Relaxed structures from a DFT study of N on O's site next to interstitial H in Si2N2O (Cmc21)

They can include metastable forms, forms that only their symmetry keeps from distorting, and reference structures, such as a clean host or a free molecule. Many lattices were held, and may come from another functional. Learned potentials proposed many of the starting structures, and made any amorphous part.

A supercell with the defect (1 H, 33 N, 15 O and 32 Si atoms), relaxed in r2SCAN:
81
Lattice="8.8847 5.501 0 4.4423 -8.2515 4.8559 4.4423 2.7505 -9.7118" pbc="T T T"
Si 7.347 -0.833 -7.288
Si 6.037 1.901 -7.275
Si 11.756 1.929 -7.284
Si 10.421 4.664 -7.287
O 8.86 4.294 -7.046
N 4.437 1.405 -6.933
H 4.437 0.484 -6.508
N 7.023 0.686 -6.533
N 10.826 0.684 -6.533
N 6.355 3.436 -6.541
N 11.381 3.443 -6.532
N 15.274 3.445 -6.535
N 10.741 6.184 -6.532
Si 6.023 -1.914 -4.86
Si 11.754 -1.926 -4.859
Si 7.347 0.831 -4.851
Si 10.474 0.831 -4.854
Si 16.187 0.825 -4.855
Si 6.004 3.567 -4.861
Si 11.757 3.585 -4.858
Si 10.423 6.326 -4.849
O 8.876 -4.357 -4.597
O 13.322 -1.598 -4.601
O 8.91 1.174 -4.575
O 13.332 3.95 -4.638
N 6.373 -3.428 -4.108
N 11.372 -3.43 -4.105
N 6.963 -0.682 -4.104
N 10.831 -0.682 -4.104
N 15.806 -0.678 -4.1
N 6.395 2.061 -4.107
N 11.415 2.068 -4.106
N 10.815 4.815 -4.102
Si 6.018 -3.575 -2.43
Si 11.739 -3.584 -2.432
Si 16.165 -0.851 -2.42
Si 7.323 -0.826 -2.427
Si 10.463 -0.825 -2.429
Si 6.014 1.918 -2.434
Si 11.764 1.926 -2.425
Si 10.449 4.672 -2.426
O 8.893 -1.158 -2.172
O 4.442 1.575 -2.196
O 13.334 1.596 -2.166
O 8.878 4.337 -2.177
N 6.953 -4.817 -1.687
N 6.39 -2.064 -1.678
N 11.392 -2.068 -1.675
N 1.932 0.685 -1.675
N 6.949 0.685 -1.675
N 10.83 0.687 -1.675
N 6.374 3.431 -1.676
N 11.388 3.437 -1.675
Si 7.313 -4.683 -0.009
Si 2.878 -1.918 -0.001
Si 6.022 -1.922 -0.003
Si 11.739 -1.927 0.005
Si 1.566 0.825 0.001
Si 7.316 0.834 0
Si 10.456 0.835 -0.001
Si 6.007 3.577 -0.001
O 4.451 -1.589 0.244
O 8.886 1.178 0.248
O 8.88 -4.354 0.265
O 13.303 -1.591 0.289
N 6.928 -6.19 0.749
N 6.391 -3.434 0.746
N 11.374 -3.44 0.751
N 1.955 -0.678 0.756
N 6.954 -0.682 0.752
N 10.806 -0.682 0.751
N 6.373 2.065 0.755
N 11.4 2.068 0.753
Si 7.312 -6.334 2.422
Si 6.03 -3.582 2.421
Si 11.748 -3.581 2.426
Si 10.454 -0.822 2.429
O 4.467 -3.947 2.67
O 8.884 -1.144 2.695
N 6.962 -4.818 3.175
N 11.383 -2.066 3.179

A supercell with the defect (1 H, 33 N, 15 O and 32 Si atoms), relaxed in HSE06:
81
Lattice="8.8847 5.501 0 4.4423 -8.2515 4.8559 4.4423 2.7505 -9.7118" pbc="T T T"
Si 7.344 -0.831 -7.287
Si 6.04 1.904 -7.273
Si 11.753 1.931 -7.282
Si 10.424 4.666 -7.286
O 8.86 4.314 -7.059
N 4.438 1.42 -6.938
H 4.438 0.499 -6.517
N 7.011 0.682 -6.528
N 10.837 0.681 -6.528
N 6.368 3.433 -6.535
N 11.369 3.439 -6.527
N 15.286 3.44 -6.53
N 10.754 6.18 -6.527
Si 6.025 -1.917 -4.858
Si 11.752 -1.928 -4.858
Si 10.476 0.829 -4.852
Si 16.185 0.822 -4.854
Si 6.006 3.565 -4.86
Si 11.755 3.583 -4.856
Si 7.344 0.828 -4.85
Si 10.427 6.324 -4.847
O 8.876 -4.377 -4.607
O 13.323 -1.619 -4.611
O 8.91 1.154 -4.584
O 13.332 3.931 -4.649
N 6.385 -3.425 -4.103
N 11.359 -3.426 -4.1
N 6.95 -0.679 -4.099
N 10.844 -0.678 -4.099
N 15.795 -0.675 -4.095
N 6.406 2.065 -4.102
N 11.403 2.072 -4.101
N 10.829 4.819 -4.097
Si 6.02 -3.572 -2.429
Si 11.737 -3.581 -2.431
Si 7.321 -0.823 -2.426
Si 10.466 -0.823 -2.427
Si 16.163 -0.847 -2.418
Si 6.016 1.921 -2.432
Si 11.761 1.928 -2.424
Si 10.451 4.674 -2.424
O 8.893 -1.139 -2.185
O 4.442 1.594 -2.208
O 13.333 1.615 -2.178
O 8.878 4.356 -2.19
N 6.941 -4.819 -1.682
N 6.402 -2.068 -1.673
N 11.381 -2.071 -1.67
N 1.944 0.681 -1.67
N 6.937 0.681 -1.67
N 10.842 0.683 -1.67
N 6.387 3.427 -1.671
N 11.376 3.433 -1.67
Si 7.312 -4.685 -0.007
Si 2.876 -1.92 0.001
Si 6.024 -1.925 -0.002
Si 11.737 -1.929 0.006
Si 1.568 0.822 0.003
Si 7.313 0.831 0.002
Si 10.459 0.832 0.001
Si 6.01 3.574 0
O 4.451 -1.609 0.233
O 8.886 1.157 0.238
O 8.88 -4.372 0.255
O 13.304 -1.612 0.279
N 6.917 -6.186 0.753
N 6.403 -3.431 0.751
N 11.361 -3.437 0.756
N 1.966 -0.674 0.761
N 6.94 -0.678 0.757
N 10.819 -0.679 0.756
N 6.386 2.069 0.76
N 11.387 2.071 0.758
Si 7.31 -6.332 2.423
Si 6.033 -3.58 2.422
Si 11.746 -3.578 2.427
Si 10.456 -0.82 2.43
O 4.466 -3.928 2.657
O 8.883 -1.125 2.682
N 6.95 -4.822 3.181
N 11.371 -2.07 3.184

A supercell with the defect (1 H, 33 N, 15 O and 32 Si atoms), relaxed in PBEsol:
81
Lattice="8.8847 5.501 0 4.4423 -8.2515 4.8559 4.4423 2.7505 -9.7118" pbc="T T T"
Si 7.352 -0.838 -7.292
Si 6.029 1.894 -7.276
Si 11.761 1.923 -7.287
Si 10.417 4.658 -7.291
O 8.861 4.255 -7.026
N 4.437 1.384 -6.909
N 6.337 3.439 -6.551
H 4.437 0.452 -6.482
N 7.04 0.689 -6.542
N 10.808 0.688 -6.543
N 11.399 3.447 -6.542
N 15.257 3.448 -6.546
N 10.723 6.187 -6.541
Si 6.019 -1.907 -4.863
Si 11.76 -1.92 -4.862
Si 7.353 0.837 -4.855
Si 10.469 0.837 -4.858
Si 16.192 0.831 -4.858
Si 5.998 3.572 -4.865
Si 11.762 3.592 -4.861
Si 10.418 6.332 -4.852
O 8.875 -4.317 -4.577
O 13.323 -1.56 -4.578
O 8.911 1.211 -4.553
O 13.332 3.993 -4.624
N 6.352 -3.43 -4.118
N 11.391 -3.433 -4.114
N 6.982 -0.685 -4.114
N 10.812 -0.684 -4.114
N 15.827 -0.681 -4.108
N 6.378 2.058 -4.116
N 11.435 2.066 -4.116
N 10.797 4.812 -4.111
Si 6.012 -3.581 -2.433
Si 11.745 -3.59 -2.435
Si 16.172 -0.857 -2.421
Si 7.329 -0.831 -2.43
Si 10.459 -0.832 -2.432
Si 6.009 1.912 -2.437
Si 11.768 1.921 -2.428
Si 10.443 4.667 -2.428
O 8.894 -1.196 -2.152
O 4.442 1.536 -2.177
O 8.877 4.3 -2.157
O 13.333 1.559 -2.144
N 6.971 -4.813 -1.697
N 6.371 -2.061 -1.688
N 11.412 -2.065 -1.685
N 1.913 0.688 -1.684
N 6.968 0.688 -1.684
N 10.811 0.69 -1.685
N 6.355 3.434 -1.686
N 11.406 3.44 -1.684
Si 7.318 -4.678 -0.012
Si 2.883 -1.911 -0.003
Si 6.017 -1.916 -0.007
Si 11.744 -1.921 0.001
Si 1.56 0.831 -0.001
Si 7.321 0.84 -0.003
Si 10.452 0.841 -0.004
Si 6.003 3.583 -0.004
O 8.879 -4.319 0.288
O 4.451 -1.551 0.266
O 13.303 -1.556 0.312
O 8.886 1.215 0.271
N 6.945 -6.193 0.74
N 6.372 -3.437 0.736
N 11.391 -3.443 0.741
N 1.933 -0.681 0.748
N 6.972 -0.684 0.742
N 10.788 -0.685 0.741
N 6.356 2.062 0.745
N 11.418 2.065 0.743
Si 7.317 -6.341 2.419
Si 6.026 -3.588 2.418
Si 11.752 -3.586 2.422
Si 10.45 -0.827 2.425
O 4.467 -3.985 2.689
O 8.884 -1.18 2.715
N 6.982 -4.815 3.166
N 11.401 -2.063 3.17

A supercell with the defect (1 H, 33 N, 15 O and 32 Si atoms), relaxed in RPBE:
81
Lattice="8.8847 5.501 0 4.4423 -8.2515 4.8559 4.4423 2.7505 -9.7118" pbc="T T T"
Si 7.358 -0.847 -7.292
Si 6.025 1.887 -7.277
Si 11.766 1.914 -7.288
Si 10.411 4.65 -7.291
O 8.862 4.207 -7.007
N 4.438 1.355 -6.904
N 7.065 0.694 -6.551
N 10.781 0.692 -6.551
N 6.315 3.443 -6.559
N 11.425 3.451 -6.55
N 15.231 3.453 -6.554
N 10.699 6.192 -6.55
H 4.438 0.429 -6.484
Si 6.013 -1.9 -4.863
Si 11.767 -1.909 -4.863
Si 7.358 0.846 -4.856
Si 10.461 0.846 -4.859
Si 16.2 0.841 -4.859
Si 5.994 3.582 -4.866
Si 11.766 3.599 -4.861
Si 10.413 6.342 -4.853
O 8.877 -4.262 -4.562
O 13.323 -1.504 -4.563
O 13.332 4.036 -4.603
O 8.909 1.262 -4.538
N 11.42 -3.437 -4.123
N 7.007 -0.69 -4.122
N 10.784 -0.69 -4.123
N 15.854 -0.685 -4.118
N 6.352 2.054 -4.125
N 11.458 2.06 -4.124
N 15.212 2.065 -4.126
N 10.771 4.807 -4.12
Si 6.005 -3.59 -2.434
Si 11.754 -3.598 -2.435
Si 16.177 -0.864 -2.422
Si 7.334 -0.841 -2.431
Si 10.452 -0.842 -2.433
Si 6.004 1.903 -2.438
Si 11.773 1.91 -2.429
Si 10.438 4.658 -2.429
O 4.443 1.486 -2.159
O 8.893 -1.25 -2.136
O 13.332 1.506 -2.129
O 8.878 4.25 -2.139
N 6.994 -4.809 -1.705
N 6.343 -2.056 -1.697
N 11.439 -2.06 -1.693
N 1.889 0.692 -1.692
N 6.994 0.692 -1.693
N 10.783 0.694 -1.694
N 6.33 3.439 -1.694
N 11.432 3.444 -1.694
Si 7.324 -4.668 -0.013
Si 2.889 -1.902 -0.005
Si 6.01 -1.906 -0.008
Si 11.751 -1.911 0.001
Si 1.555 0.841 -0.002
Si 7.326 0.849 -0.004
Si 10.444 0.85 -0.005
Si 5.996 3.594 -0.005
O 8.88 -4.267 0.301
O 4.451 -1.499 0.282
O 13.304 -1.503 0.327
O 8.885 1.266 0.288
N 6.971 -6.197 0.731
N 6.346 -3.441 0.728
N 11.418 -3.447 0.733
N 1.908 -0.685 0.739
N 6.997 -0.688 0.734
N 10.762 -0.69 0.732
N 6.328 2.058 0.736
N 11.443 2.06 0.734
Si 7.324 -6.349 2.418
Si 6.018 -3.598 2.417
Si 11.759 -3.595 2.422
Si 10.443 -0.837 2.424
O 4.466 -4.035 2.706
O 8.883 -1.233 2.731
N 7.008 -4.81 3.157
N 11.427 -2.058 3.161
